Relaxed structures from a DFT study of gaseous Zr(vinyl)Cl3; name: trichloro(vinyl)zirconium

They can include metastable forms and fragments. An ion may have rearranged or come apart. Learned potentials proposed many of the starting structures.

The neutral form of Zr(vinyl)Cl3 (2 C, 3 Cl, 3 H and 1 Zr atoms, singlet), relaxed in ωB97X-D3(BJ):
9
pbc="F F F"
Zr -0.737 0.865 -0.296
C 1.098 -0.888 0.27
C -0.209 -1.064 0.47
H 1.51 0.042 -0.163
H 1.886 -1.603 0.497
H -0.593 -1.983 0.895
Cl -0.112 1.052 -2.543
Cl -3.049 1.028 -0.154
Cl 0.205 2.551 1.024

The cation of Zr(vinyl)Cl3 (2 C, 3 Cl, 3 H and 1 Zr atoms, charge +1, doublet), relaxed in ωB97X-D3(BJ):
9
pbc="F F F"
Zr 0.479 0.232 1.332
C -0.812 -0.463 -1.368
C 0.034 0.483 -0.993
H -1.786 -0.618 -0.905
H -0.525 -1.176 -2.15
H 0.831 1.017 -1.511
Cl 2.53 -0.755 1.355
Cl -1.213 -1.085 2.116
Cl 0.461 2.365 2.122

The anion of Zr(vinyl)Cl3 (2 C, 3 Cl, 3 H and 1 Zr atoms, charge -1, doublet), relaxed in ωB97X-D3(BJ):
9
pbc="F F F"
Zr -0.844 1.161 -0.275
C 1.178 -1.338 0.033
C 0.092 -0.688 0.489
H 1.725 -0.987 -0.841
H 1.578 -2.238 0.506
H -0.373 -1.146 1.373
Cl 0.471 1.526 -2.285
Cl -3.195 0.547 -0.104
Cl -0.631 3.162 1.104

The neutral form of Zr(vinyl)Cl2 (2 C, 2 Cl, 3 H and 1 Zr atoms, doublet), relaxed in ωB97X-D3(BJ):
8
pbc="F F F"
Zr 0.992 -0.146 -0.767
C -1.151 -0.074 0.489
C -0.165 0.779 0.783
H -2.163 -0.088 0.885
H -1.018 -0.917 -0.227
H -0.326 1.584 1.49
Cl 2.283 1.288 -2.105
Cl 1.548 -2.427 -0.547

The cation of Zr(vinyl)Cl2 (2 C, 2 Cl, 3 H and 1 Zr atoms, charge +1, singlet), relaxed in ωB97X-D3(BJ):
8
pbc="F F F"
Zr -0.463 -0.123 -1.172
C 0.059 0.776 1.043
C 0.508 -0.412 0.658
H -0.577 1.427 0.379
H 0.209 1.296 1.985
H 1.122 -1.065 1.265
Cl 1.139 -0.117 -2.778
Cl -1.998 -1.781 -1.379

The anion of Zr(vinyl)Cl2 (2 C, 2 Cl, 3 H and 1 Zr atoms, charge -1, singlet), relaxed in ωB97X-D3(BJ):
8
pbc="F F F"
Zr 0.602 -0.419 -0.542
C -0.956 -0.112 0.899
C -0.434 1.072 0.572
H -1.768 -0.344 1.589
H -0.491 -1.704 -1.39
H -0.685 2.072 0.926
Cl 1.174 0.84 -2.57
Cl 2.56 -1.405 0.517
